Relaxed structures from a DFT study of the reaction N-H* + SiH3(NiPr2) → N-SiH2(NiPr2)* + H2 (first ligand exchange) on β-Si3N4(0001) with 6.0 NH2 and 6.0 NH per nm²

They can include metastable forms, forms that only their symmetry keeps from distorting, and reference structures, such as a clean host or a free molecule. Many lattices were held, and may come from another functional. Learned potentials proposed many of the starting structures, and made any amorphous part.

A slab (6 C, 62 H, 70 N and 46 Si atoms), relaxed in r2SCAN+rVV10 with the first 60 atoms held:
184
Lattice="13.1581 0 0 -6.5791 11.3953 0 0 0 27.5" pbc="T T F"
H 10.907 0.976 6
H 6.859 1.361 6
H 1.971 1.461 6
H 4.328 4.775 6
H 0.28 5.159 6
H 8.55 5.26 6
H -2.251 8.573 6
H 6.859 8.958 6
H 1.971 9.058 6
H 4.546 1.866 6.36
H -0.657 2.727 6.36
H 9.268 3.005 6.359
H -2.033 5.664 6.36
H 5.922 6.525 6.36
H 2.69 6.803 6.359
H 4.546 9.463 6.36
H -0.657 10.323 6.36
H -3.89 10.602 6.359
N 8.772 0 7.197
Si 10.487 0.212 7.197
Si 7.731 1.378 7.197
Si 1.52 2.207 7.197
N -0.203 2.392 7.197
N 4.609 2.426 7.197
N 8.752 2.779 7.197
N 2.193 3.798 7.197
Si 3.908 4.011 7.197
Si 1.152 5.177 7.197
Si 8.099 6.006 7.197
N -1.97 6.225 7.197
N 6.376 6.19 7.197
N 2.173 6.577 7.197
N -4.386 7.597 7.197
Si -2.672 7.809 7.197
Si 7.731 8.975 7.197
Si 1.52 9.804 7.197
N -0.203 9.989 7.197
N 4.609 10.023 7.197
N -4.406 10.375 7.197
N 4.386 0 8.649
N 10.985 1.02 8.649
N 1.97 1.372 8.649
N 6.782 1.406 8.649
Si 5.059 1.591 8.649
Si -1.152 2.42 8.649
Si 9.251 3.586 8.649
N -2.193 3.798 8.649
N 4.406 4.818 8.649
N 0.203 5.205 8.649
N 8.549 5.171 8.649
Si -1.52 5.39 8.649
Si 5.427 6.218 8.649
Si 2.672 7.384 8.649
N 4.386 7.597 8.649
N -2.173 8.617 8.649
N 1.97 8.969 8.649
N 6.782 9.003 8.649
Si 5.059 9.188 8.649
Si -1.152 10.017 8.649
Si -3.908 11.183 8.649
N 8.772 0 10.132
Si 10.493 0.2 10.102
Si 7.739 1.391 10.102
Si 1.505 2.208 10.102
N -0.219 2.392 10.094
N 4.617 2.413 10.094
N 8.76 2.793 10.095
N 2.193 3.798 10.132
Si 3.914 3.998 10.102
Si 1.159 5.189 10.102
Si 8.085 6.007 10.102
N -1.962 6.212 10.095
N 6.36 6.19 10.095
N 2.182 6.59 10.094
N -4.386 7.597 10.132
Si -2.665 7.797 10.102
Si 7.738 8.987 10.102
Si 1.505 9.805 10.1
N -0.219 9.99 10.093
N 4.619 10.01 10.095
N -4.4 10.389 10.094
N 4.385 0.001 11.642
N 10.991 1.002 11.556
N 1.95 1.375 11.556
N 6.796 1.421 11.556
Si 5.077 1.587 11.555
Si -1.164 2.408 11.556
Si 9.246 3.602 11.557
N -2.194 3.799 11.647
N 4.413 4.799 11.557
N 0.216 5.218 11.556
N 8.53 5.175 11.557
Si -1.504 5.385 11.556
Si 5.416 6.207 11.557
Si 2.668 7.401 11.554
N 4.387 7.598 11.648
N -2.166 8.599 11.556
N 1.95 8.972 11.552
N 6.796 9.017 11.557
Si 5.075 9.185 11.557
Si -1.164 10.007 11.553
Si -3.911 11.199 11.554
N -0.158 2.423 12.937
N 4.562 2.448 12.937
N 8.754 2.727 12.939
N -2.015 6.249 12.939
N 6.422 6.223 12.94
N 2.183 6.515 12.934
N -0.16 10.027 12.933
N 4.562 10.049 12.939
N -4.398 10.321 12.936
Si 10.476 0.227 13.019
Si 7.724 1.365 13.02
Si 1.535 2.207 13.018
Si 3.899 4.02 13.017
Si 1.147 5.159 13.016
Si 8.116 6.008 13.02
Si -2.679 7.823 13.018
Si 7.729 8.96 13.017
Si 1.534 9.81 13.011
N 8.772 0.001 13.181
N 2.194 3.795 13.183
N -4.383 7.596 13.181
H 4.141 1.813 13.618
H 9.513 2.677 13.62
H -0.498 3.103 13.619
H -2.437 5.616 13.62
H 2.948 6.46 13.609
H 6.082 6.902 13.623
H 4.142 9.417 13.623
H -3.638 10.273 13.616
H -0.493 10.716 13.61
N 10.917 1.134 14.424
N 6.726 1.292 14.429
N 2.095 1.372 14.424
N 4.34 4.919 14.425
N 0.149 5.097 14.427
N 8.676 5.177 14.427
N -2.234 8.726 14.424
N 6.733 8.906 14.431
N 2.082 8.956 14.401
H 11.901 1.336 14.546
H 1.803 7.987 14.478
H -1.254 8.95 14.533
H 6.076 9.668 14.545
H 1.786 0.418 14.55
H 6.057 2.038 14.568
H 8.369 4.222 14.558
H 5.32 5.136 14.554
H -0.516 5.848 14.56
H 10.509 0.779 15.279
H 7.221 1.067 15.282
H 2.022 1.903 15.282
H 3.916 4.592 15.283
H 0.65 4.89 15.282
H 8.603 5.711 15.283
H -2.637 8.384 15.287
H 7.252 8.742 15.286
H 1.993 9.435 15.288
H 4.219 7.459 15.823
H 4.507 9.869 16.246
H 0.284 8.004 16.313
Si 4.224 8.534 16.836
H 2.287 6.67 16.851
H 2.395 11.214 16.901
H 0.79 10.467 16.983
H -0.133 6.587 17.29
C 0.398 7.544 17.297
C 1.874 7.322 17.633
N 2.663 8.561 17.57
C 1.635 10.816 17.583
H 5.354 8.267 17.782
H -0.094 8.182 18.038
H 7.867 0.243 18.217
C 2.221 9.678 18.42
H 4.159 10.612 18.746
H 1.482 5.655 18.978
C 2.031 6.601 18.974
H 1.424 9.297 19.069
H 3.084 6.392 19.18
C 3.335 10.188 19.33
H 1.64 7.212 19.794
H 3.738 9.38 19.945
H 2.964 10.977 19.989

A slab (6 C, 60 H, 70 N and 46 Si atoms), relaxed in r2SCAN+rVV10 with the first 60 atoms held:
182
Lattice="13.1581 0 0 -6.5791 11.3953 0 0 0 27.5" pbc="T T F"
H 10.907 0.976 6
H 6.859 1.361 6
H 1.971 1.461 6
H 4.328 4.775 6
H 0.28 5.159 6
H 8.55 5.26 6
H -2.251 8.573 6
H 6.859 8.958 6
H 1.971 9.058 6
H 4.546 1.866 6.36
H -0.657 2.727 6.36
H 9.269 3.005 6.359
H -2.033 5.664 6.36
H 5.922 6.525 6.36
H 2.689 6.803 6.359
H 4.546 9.463 6.36
H -0.657 10.323 6.36
H -3.89 10.602 6.359
N 8.772 0 7.197
Si 10.487 0.212 7.197
Si 7.731 1.379 7.197
Si 1.52 2.207 7.197
N -0.203 2.392 7.197
N 4.609 2.426 7.197
N 8.752 2.779 7.197
N 2.193 3.798 7.197
Si 3.908 4.011 7.197
Si 1.152 5.177 7.197
Si 8.099 6.006 7.197
N -1.97 6.225 7.197
N 6.376 6.191 7.197
N 2.173 6.577 7.197
N -4.386 7.597 7.197
Si -2.672 7.809 7.197
Si 7.731 8.975 7.197
Si 1.52 9.804 7.197
N -0.203 9.989 7.197
N 4.609 10.023 7.197
N -4.406 10.375 7.197
N 4.386 0 8.649
N 10.985 1.02 8.649
N 1.97 1.372 8.649
N 6.783 1.406 8.649
Si 5.059 1.591 8.649
Si -1.152 2.42 8.649
Si 9.251 3.586 8.649
N -2.193 3.799 8.649
N 4.406 4.818 8.649
N 0.203 5.205 8.649
N 8.549 5.171 8.649
Si -1.52 5.389 8.649
Si 5.427 6.218 8.649
Si 2.672 7.384 8.649
N 4.386 7.597 8.649
N -2.173 8.617 8.649
N 1.97 8.969 8.649
N 6.782 9.003 8.649
Si 5.059 9.188 8.649
Si -1.152 10.017 8.649
Si -3.908 11.183 8.649
Si 10.493 0.2 10.101
Si 7.738 1.39 10.102
Si 1.506 2.208 10.101
N -0.219 2.392 10.093
N 4.618 2.413 10.094
N 8.76 2.791 10.093
N 2.193 3.799 10.132
Si 3.914 3.998 10.1
Si 1.159 5.19 10.101
Si 8.085 6.006 10.101
N -1.962 6.212 10.093
N 6.36 6.191 10.094
N 2.182 6.591 10.095
N -4.386 7.597 10.132
Si -2.665 7.797 10.101
Si 7.738 8.987 10.101
Si 1.506 9.803 10.103
N -0.219 9.988 10.093
N 4.617 10.009 10.094
N -4.4 10.39 10.094
N 2.193 11.394 10.134
N 4.385 0 11.643
N 10.991 1.003 11.553
N 1.952 1.376 11.555
N 6.797 1.418 11.556
Si 5.077 1.585 11.555
Si -1.163 2.409 11.553
Si 9.245 3.6 11.556
N -2.194 3.798 11.646
N 4.412 4.802 11.553
N 0.215 5.223 11.554
N 8.53 5.174 11.555
Si -1.507 5.386 11.555
Si 5.417 6.207 11.555
Si 2.667 7.4 11.558
N -2.168 8.6 11.554
N 1.949 8.972 11.56
N 6.794 9.017 11.555
Si 5.075 9.185 11.555
Si -1.164 10.006 11.553
Si -3.912 11.199 11.555
N 4.386 7.598 11.653
N -0.153 2.429 12.931
N 4.56 2.449 12.933
N 8.752 2.723 12.937
N 6.423 6.222 12.936
N -2.024 6.251 12.934
N 2.181 6.517 12.944
N -0.159 10.024 12.932
N 4.563 10.056 12.935
N -4.405 10.323 12.938
Si 10.478 0.237 13.02
Si 7.72 1.363 13.024
Si 1.539 2.21 13.017
Si 3.901 4.02 13.013
Si 1.142 5.156 13.017
Si 8.118 6.008 13.017
Si -2.684 7.826 13.016
Si 7.723 8.962 13.018
Si 1.532 9.809 13.023
N 8.775 -0.001 13.195
N 2.196 3.8 13.183
N 8.77 7.598 13.182
H 4.146 1.816 13.619
H 9.513 2.671 13.617
H -0.49 3.114 13.609
H -2.452 5.617 13.612
H 2.964 6.43 13.596
H 6.087 6.906 13.615
H 4.195 9.419 13.637
H -3.645 10.274 13.619
H -0.5 10.7 13.617
N 10.923 1.164 14.406
N 6.715 1.292 14.422
N 2.099 1.378 14.424
N 4.355 4.927 14.412
N 0.126 5.085 14.411
N 8.681 5.175 14.422
H 1.769 7.971 14.422
N -2.236 8.729 14.418
N 6.718 8.891 14.425
H 11.904 1.383 14.512
H 5.34 5.132 14.523
H -0.555 5.824 14.529
H -1.252 8.932 14.537
N 1.992 8.964 14.456
H 1.791 0.423 14.552
H 6.052 2.039 14.572
H 8.382 4.218 14.555
H 6.074 9.655 14.583
H 10.526 0.824 15.272
H 7.184 1.013 15.274
H 2.026 1.91 15.281
H 3.943 4.6 15.275
H 0.602 4.873 15.277
H 8.628 5.707 15.281
H -2.646 8.397 15.281
H 7.212 8.649 15.275
H 4.343 7.623 15.815
H 2.339 6.067 16.044
Si 2.357 9.638 15.992
H 3.744 10.174 15.979
H 1.472 10.79 16.31
H -0.337 7.682 16.69
H -0.437 9.449 16.767
C 4.428 7.578 16.907
C 2.439 6.082 17.134
H 5.062 6.718 17.14
N 2.176 8.541 17.305
H 4.931 8.484 17.251
H 3.062 5.235 17.441
C -0.321 8.541 17.368
H 1.447 5.942 17.572
C 3.068 7.408 17.569
H -1.187 8.476 18.036
C 0.98 8.576 18.167
H 0.942 10.704 18.591
H 3.232 7.367 18.659
H 1.016 7.662 18.773
C 1.01 9.758 19.135
H 1.941 9.759 19.707
H 0.172 9.709 19.837

A slab (6 C, 60 H, 70 N and 46 Si atoms), relaxed in r2SCAN+rVV10 with the first 60 atoms held:
182
Lattice="13.1581 0 0 -6.5791 11.3953 0 0 0 27.5" pbc="T T F"
H 10.907 0.976 6
H 6.859 1.361 6
H 1.971 1.461 6
H 4.328 4.775 6
H 0.28 5.159 6
H 8.55 5.26 6
H -2.251 8.573 6
H 6.859 8.958 6
H 1.971 9.058 6
H 4.546 1.866 6.36
H -0.657 2.727 6.36
H 9.269 3.005 6.359
H -2.033 5.664 6.36
H 5.922 6.525 6.36
H 2.689 6.803 6.359
H 4.546 9.463 6.36
H -0.657 10.323 6.36
H -3.89 10.602 6.359
N 8.772 0 7.197
Si 10.487 0.212 7.197
Si 7.731 1.379 7.197
Si 1.52 2.207 7.197
N -0.203 2.392 7.197
N 4.609 2.426 7.197
N 8.752 2.779 7.197
N 2.193 3.798 7.197
Si 3.908 4.011 7.197
Si 1.152 5.177 7.197
Si 8.099 6.006 7.197
N -1.97 6.225 7.197
N 6.376 6.191 7.197
N 2.173 6.577 7.197
N -4.386 7.597 7.197
Si -2.672 7.809 7.197
Si 7.731 8.975 7.197
Si 1.52 9.804 7.197
N -0.203 9.989 7.197
N 4.609 10.023 7.197
N -4.406 10.375 7.197
N 4.386 0 8.649
N 10.985 1.02 8.649
N 1.97 1.372 8.649
N 6.783 1.406 8.649
Si 5.059 1.591 8.649
Si -1.152 2.42 8.649
Si 9.251 3.586 8.649
N -2.193 3.799 8.649
N 4.406 4.818 8.649
N 0.203 5.205 8.649
N 8.549 5.171 8.649
Si -1.52 5.389 8.649
Si 5.427 6.218 8.649
Si 2.672 7.384 8.649
N 4.386 7.597 8.649
N -2.173 8.617 8.649
N 1.97 8.969 8.649
N 6.782 9.003 8.649
Si 5.059 9.188 8.649
Si -1.152 10.017 8.649
Si -3.908 11.183 8.649
Si 10.492 0.201 10.101
Si 7.738 1.389 10.102
Si 1.506 2.208 10.101
N -0.219 2.392 10.093
N 4.618 2.413 10.094
N 8.76 2.791 10.094
N 2.193 3.799 10.132
Si 3.914 3.998 10.1
Si 1.159 5.19 10.102
Si 8.086 6.006 10.101
N -1.961 6.212 10.094
N 6.36 6.191 10.094
N 2.181 6.592 10.095
N -4.385 7.596 10.131
Si -2.664 7.797 10.101
Si 7.739 8.987 10.101
Si 1.506 9.803 10.104
N -0.219 9.988 10.093
N 4.617 10.01 10.094
N -4.399 10.389 10.094
N 2.193 11.394 10.133
N 4.385 0 11.644
N 10.991 1.003 11.552
N 1.952 1.377 11.555
N 6.797 1.418 11.556
Si 5.077 1.585 11.555
Si -1.163 2.409 11.554
Si 9.245 3.6 11.556
N -2.194 3.798 11.647
N 4.412 4.801 11.553
N 0.215 5.222 11.556
N 8.53 5.174 11.555
Si -1.506 5.386 11.556
Si 5.417 6.207 11.554
Si 2.667 7.401 11.557
N -2.168 8.6 11.554
N 1.949 8.971 11.561
N 6.795 9.015 11.554
Si 5.077 9.185 11.552
Si -1.164 10.007 11.553
Si -3.913 11.199 11.555
N 4.386 7.598 11.651
N -0.155 2.424 12.934
N 4.563 2.45 12.936
N 8.751 2.724 12.937
N 6.424 6.221 12.935
N -2.021 6.252 12.936
N 2.184 6.517 12.944
N -0.159 10.023 12.932
N 4.569 10.058 12.931
N -4.406 10.323 12.938
Si 10.478 0.235 13.018
Si 7.721 1.362 13.023
Si 1.539 2.209 13.018
Si 3.901 4.021 13.013
Si 1.144 5.157 13.018
Si 8.118 6.008 13.017
Si -2.684 7.826 13.016
Si 7.723 8.961 13.018
Si 1.532 9.81 13.025
N 8.776 -0.001 13.187
N 2.196 3.799 13.183
N 8.77 7.598 13.18
H 4.146 1.817 13.62
H 9.511 2.673 13.618
H -0.495 3.105 13.614
H -2.448 5.618 13.614
H 2.967 6.427 13.596
H 6.085 6.902 13.616
H 4.222 9.42 13.642
H -3.646 10.274 13.619
H -0.501 10.697 13.619
N 10.916 1.151 14.413
N 6.722 1.283 14.426
N 2.101 1.378 14.424
N 4.352 4.931 14.412
N 0.133 5.087 14.416
N 8.68 5.175 14.423
H 1.801 7.965 14.403
N -2.238 8.731 14.417
N 6.721 8.89 14.428
H 11.898 1.359 14.538
H 5.339 5.128 14.527
H -0.546 5.826 14.542
H -1.253 8.931 14.536
N 1.987 8.965 14.457
H 1.793 0.424 14.555
H 6.059 2.028 14.583
H 8.378 4.22 14.555
H 6.083 9.659 14.59
H 10.493 0.832 15.275
H 7.2 1.007 15.274
H 2.035 1.912 15.281
H 3.939 4.596 15.272
H 0.605 4.858 15.281
H 8.624 5.708 15.281
H -2.648 8.397 15.28
H 7.224 8.655 15.274
Si 2.488 9.577 15.978
H 3.949 9.885 15.965
H 2.35 5.971 16.239
H 1.773 10.847 16.285
H -0.207 7.602 16.572
H -0.3 9.368 16.663
H 4.067 7.622 16.813
C 2.715 6.041 17.267
C -0.219 8.453 17.26
N 2.256 8.489 17.282
H 3.5 5.293 17.415
C 3.257 7.447 17.536
H 1.894 5.789 17.946
H -1.114 8.388 17.887
C 1.046 8.479 18.114
H 0.958 10.598 18.566
H 1.066 7.552 18.7
C 3.861 7.549 18.936
H 4.653 6.806 19.07
H 4.284 8.543 19.098
C 1.014 9.646 19.102
H 3.106 7.368 19.707
H 1.915 9.656 19.719
H 0.143 9.577 19.761

A slab (6 C, 60 H, 70 N and 46 Si atoms), relaxed in r2SCAN+rVV10 with the first 60 atoms held:
182
Lattice="13.1581 0 0 -6.5791 11.3953 0 0 0 27.5" pbc="T T F"
H 10.907 0.976 6
H 6.859 1.361 6
H 1.971 1.461 6
H 4.328 4.775 6
H 0.28 5.159 6
H 8.55 5.26 6
H -2.251 8.573 6
H 6.859 8.958 6
H 1.971 9.058 6
H 4.546 1.866 6.36
H -0.657 2.727 6.36
H 9.269 3.005 6.359
H -2.033 5.664 6.36
H 5.922 6.525 6.36
H 2.689 6.803 6.359
H 4.546 9.463 6.36
H -0.657 10.323 6.36
H -3.89 10.602 6.359
N 8.772 0 7.197
Si 10.487 0.212 7.197
Si 7.731 1.379 7.197
Si 1.52 2.207 7.197
N -0.203 2.392 7.197
N 4.609 2.426 7.197
N 8.752 2.779 7.197
N 2.193 3.798 7.197
Si 3.908 4.011 7.197
Si 1.152 5.177 7.197
Si 8.099 6.006 7.197
N -1.97 6.225 7.197
N 6.376 6.191 7.197
N 2.173 6.577 7.197
N -4.386 7.597 7.197
Si -2.672 7.809 7.197
Si 7.731 8.975 7.197
Si 1.52 9.804 7.197
N -0.203 9.989 7.197
N 4.609 10.023 7.197
N -4.406 10.375 7.197
N 4.386 0 8.649
N 10.985 1.02 8.649
N 1.97 1.372 8.649
N 6.783 1.406 8.649
Si 5.059 1.591 8.649
Si -1.152 2.42 8.649
Si 9.251 3.586 8.649
N -2.193 3.799 8.649
N 4.406 4.818 8.649
N 0.203 5.205 8.649
N 8.549 5.171 8.649
Si -1.52 5.389 8.649
Si 5.427 6.218 8.649
Si 2.672 7.384 8.649
N 4.386 7.597 8.649
N -2.173 8.617 8.649
N 1.97 8.969 8.649
N 6.782 9.003 8.649
Si 5.059 9.188 8.649
Si -1.152 10.017 8.649
Si -3.908 11.183 8.649
Si 10.492 0.2 10.1
Si 7.738 1.389 10.103
Si 1.505 2.208 10.101
N -0.219 2.392 10.093
N 4.619 2.414 10.095
N 8.759 2.791 10.094
N 2.193 3.799 10.131
Si 3.914 3.998 10.101
Si 1.159 5.19 10.1
Si 8.085 6.006 10.102
N -1.963 6.212 10.093
N 6.36 6.191 10.095
N 2.183 6.591 10.095
N -4.386 7.596 10.131
Si -2.665 7.797 10.101
Si 7.739 8.986 10.101
Si 1.505 9.802 10.104
N -0.219 9.987 10.093
N 4.617 10.01 10.094
N -4.399 10.389 10.094
N 2.193 11.392 10.133
N 4.384 0.002 11.643
N 10.988 1.003 11.552
N 1.952 1.376 11.554
N 6.797 1.418 11.556
Si 5.078 1.587 11.556
Si -1.164 2.408 11.554
Si 9.243 3.6 11.557
N 10.963 3.798 11.646
N 4.411 4.802 11.556
N 0.214 5.223 11.552
N 8.529 5.174 11.556
Si -1.507 5.385 11.554
Si 5.418 6.207 11.556
Si 2.669 7.399 11.557
N -2.169 8.601 11.555
N 1.945 8.968 11.563
N 6.796 9.015 11.555
Si 5.078 9.186 11.553
Si -1.166 10.008 11.553
Si -3.913 11.199 11.555
N 4.387 7.599 11.652
N -0.156 2.422 12.933
N 4.566 2.451 12.938
N 8.75 2.723 12.937
N 6.422 6.22 12.939
N -2.024 6.251 12.933
N 2.191 6.51 12.944
N -0.164 10.026 12.933
N 4.57 10.06 12.931
N -4.406 10.324 12.938
Si 10.475 0.235 13.019
Si 7.72 1.361 13.026
Si 1.537 2.207 13.017
Si 3.899 4.02 13.015
Si 1.141 5.154 13.013
Si 8.117 6.008 13.019
Si -2.683 7.826 13.018
Si 7.724 8.962 13.018
Si 1.525 9.808 13.026
N 2.194 3.797 13.18
N -4.388 7.599 13.183
N 2.193 11.391 13.19
H 4.154 1.817 13.624
H 9.51 2.673 13.619
H -0.493 3.107 13.612
H -2.447 5.617 13.613
H 2.981 6.396 13.584
H 6.084 6.903 13.619
H 4.225 9.421 13.643
H -3.647 10.278 13.62
H -0.505 10.704 13.617
H 1.911 7.932 14.331
N 10.912 1.157 14.41
N 6.723 1.281 14.428
N 2.099 1.379 14.425
N 4.335 4.931 14.422
N 0.122 5.081 14.402
N 8.681 5.175 14.424
N -2.236 8.727 14.423
N 1.984 8.943 14.444
N 6.723 8.895 14.429
H 11.892 1.367 14.538
H 5.316 5.144 14.547
H -0.549 5.828 14.526
H -1.256 8.941 14.55
H 1.788 0.426 14.562
H 6.067 2.029 14.602
H 8.377 4.219 14.555
H 6.09 9.668 14.594
H 10.483 0.844 15.271
H 7.187 0.967 15.271
H 2.034 1.917 15.279
H 3.919 4.589 15.279
H 0.603 4.867 15.264
H 8.621 5.706 15.282
H -2.664 8.409 15.283
H 7.224 8.65 15.274
H 3.919 10.015 15.944
Si 2.506 9.541 15.954
H 1.688 10.747 16.307
H 0.602 7.707 16.44
H 2.06 5.711 16.593
H 5.178 8.207 16.849
N 2.445 8.306 17.146
H 4.546 6.592 17.168
C 1.204 7.549 17.346
C 1.468 6.046 17.45
H 0.525 5.49 17.475
C 4.755 7.563 17.625
C 3.474 8.176 18.189
H 4.208 10.224 18.243
H 2.017 5.794 18.362
H 5.507 7.429 18.411
H 0.156 9.114 18.422
C 0.391 8.053 18.539
H -0.548 7.499 18.637
H 3.078 7.481 18.939
C 3.757 9.491 18.918
H 2.834 9.917 19.32
H 0.946 7.927 19.474
H 4.454 9.33 19.746

A slab (6 C, 60 H, 70 N and 46 Si atoms), relaxed in r2SCAN+rVV10 with the first 60 atoms held:
182
Lattice="13.1581 0 0 -6.5791 11.3953 0 0 0 27.5" pbc="T T F"
H 10.907 0.976 6
H 6.859 1.361 6
H 1.971 1.461 6
H 4.328 4.775 6
H 0.28 5.159 6
H 8.55 5.26 6
H -2.251 8.573 6
H 6.859 8.958 6
H 1.971 9.058 6
H 4.546 1.866 6.36
H -0.657 2.727 6.36
H 9.268 3.005 6.359
H -2.033 5.664 6.36
H 5.922 6.525 6.36
H 2.69 6.803 6.359
H 4.546 9.463 6.36
H -0.657 10.323 6.36
H -3.89 10.602 6.359
N 8.772 0 7.197
Si 10.487 0.212 7.197
Si 7.731 1.378 7.197
Si 1.52 2.207 7.197
N -0.203 2.392 7.197
N 4.609 2.426 7.197
N 8.752 2.779 7.197
N 2.193 3.798 7.197
Si 3.908 4.011 7.197
Si 1.152 5.177 7.197
Si 8.099 6.006 7.197
N -1.97 6.225 7.197
N 6.376 6.19 7.197
N 2.173 6.577 7.197
N -4.386 7.597 7.197
Si -2.672 7.809 7.197
Si 7.731 8.975 7.197
Si 1.52 9.804 7.197
N -0.203 9.989 7.197
N 4.609 10.023 7.197
N -4.406 10.375 7.197
N 4.386 0 8.649
N 10.985 1.02 8.649
N 1.97 1.372 8.649
N 6.782 1.406 8.649
Si 5.059 1.591 8.649
Si -1.152 2.42 8.649
Si 9.251 3.586 8.649
N -2.193 3.798 8.649
N 4.406 4.818 8.649
N 0.203 5.205 8.649
N 8.549 5.171 8.649
Si -1.52 5.39 8.649
Si 5.427 6.218 8.649
Si 2.672 7.384 8.649
N 4.386 7.597 8.649
N -2.173 8.617 8.649
N 1.97 8.969 8.649
N 6.782 9.003 8.649
Si 5.059 9.188 8.649
Si -1.152 10.017 8.649
Si -3.908 11.183 8.649
Si 10.492 0.201 10.101
Si 7.738 1.389 10.101
Si 1.506 2.208 10.101
N -0.219 2.393 10.094
N 4.616 2.413 10.094
N 8.761 2.791 10.094
N 2.192 3.799 10.131
Si 3.913 3.998 10.101
Si 1.159 5.19 10.102
Si 8.085 6.007 10.101
N -1.961 6.212 10.095
N 6.36 6.19 10.094
N 2.182 6.591 10.096
N -4.386 7.597 10.131
Si -2.665 7.797 10.101
Si 7.739 8.987 10.101
Si 1.505 9.803 10.104
N -0.219 9.988 10.093
N 4.617 10.01 10.094
N -4.401 10.39 10.094
N 2.193 11.393 10.13
N 4.383 0.001 11.643
N 10.99 1.003 11.552
N 1.952 1.377 11.555
N 6.795 1.421 11.554
Si 5.076 1.586 11.555
Si -1.162 2.408 11.556
Si 9.246 3.601 11.556
N -2.193 3.798 11.648
N 4.411 4.8 11.555
N 0.216 5.223 11.557
N 8.532 5.175 11.555
Si -1.505 5.386 11.557
Si 5.417 6.205 11.556
Si 2.666 7.401 11.559
N -2.169 8.601 11.554
N 1.946 8.971 11.564
N 6.795 9.014 11.554
Si 5.076 9.184 11.552
Si -1.166 10.008 11.552
Si -3.914 11.199 11.555
N 4.386 7.597 11.652
N -0.156 2.417 12.936
N 4.567 2.449 12.938
N 8.75 2.729 12.938
N 6.423 6.218 12.937
N -2.021 6.252 12.938
N 2.185 6.517 12.948
N -0.163 10.027 12.931
N 4.568 10.057 12.931
N -4.408 10.324 12.938
Si 10.475 0.233 13.016
Si 7.72 1.366 13.019
Si 1.538 2.207 13.019
Si 3.902 4.019 13.015
Si 1.145 5.155 13.018
Si 8.117 6.008 13.017
Si -2.683 7.828 13.016
Si 7.722 8.961 13.018
Si 1.528 9.818 13.024
N 8.773 0.004 13.166
N 2.197 3.797 13.18
N -4.387 7.598 13.181
H 4.152 1.816 13.623
H 9.508 2.679 13.62
H -0.497 3.093 13.621
H -2.457 5.619 13.611
H 2.973 6.415 13.594
H 6.083 6.898 13.618
H 4.222 9.417 13.642
H -3.649 10.276 13.62
H -0.506 10.701 13.618
N 10.908 1.13 14.424
N 6.728 1.284 14.428
N 2.101 1.378 14.426
N 4.343 4.929 14.416
N 0.133 5.075 14.413
N 8.681 5.177 14.424
H 1.84 7.968 14.372
N -2.24 8.735 14.419
N 6.721 8.888 14.428
H 5.325 5.13 14.55
H -0.565 5.798 14.526
H -1.255 8.933 14.544
N 1.977 8.976 14.459
H 1.79 0.425 14.56
H 11.887 1.329 14.576
H 6.069 2.032 14.592
H 8.375 4.223 14.56
H 6.082 9.655 14.594
H 10.444 0.836 15.274
H 7.219 1.015 15.272
H 2.036 1.914 15.281
H 3.905 4.624 15.275
H 0.607 4.87 15.283
H 8.626 5.712 15.28
H -2.654 8.39 15.276
H 7.218 8.641 15.274
Si 2.479 9.545 15.995
H 2.082 10.976 16.106
H -0.251 7.241 16.213
H 3.96 9.478 16.161
H 3.842 6.98 16.522
H 2.303 6.118 16.602
H 0.016 9.598 16.831
C 3.092 6.573 17.209
C -0.422 7.556 17.245
N 1.801 8.682 17.31
H -1.495 7.716 17.389
C 0.361 8.834 17.546
H 3.576 5.791 17.805
H -0.124 6.739 17.91
C 2.515 7.673 18.099
H 4.379 8.744 18.374
H 1.777 7.208 18.763
C 0.062 9.359 18.949
C 3.594 8.293 18.985
H -1.01 9.534 19.08
H 0.592 10.299 19.125
H 4.058 7.535 19.626
H 3.167 9.073 19.62
H 0.376 8.643 19.715
